Relaxed crystal structures

BaW2O6 (Pmma), relaxed in HSE06:
{"group": "Pmma", "cell": {"a": 10.414, "b": 3.832, "c": 6.19}, "sites": [["Ba", "2e", 0.25, 0, 0.2121], ["W", "4j", 0.0719, 0.5, 0.7208], ["O", "2b", 0, 0.5, 0], ["O", "2f", 0.25, 0.5, 0.8063], ["O", "4i", 0.0715, 0, 0.7208], ["O", "4j", 0.1085, 0.5, 0.4021]]}
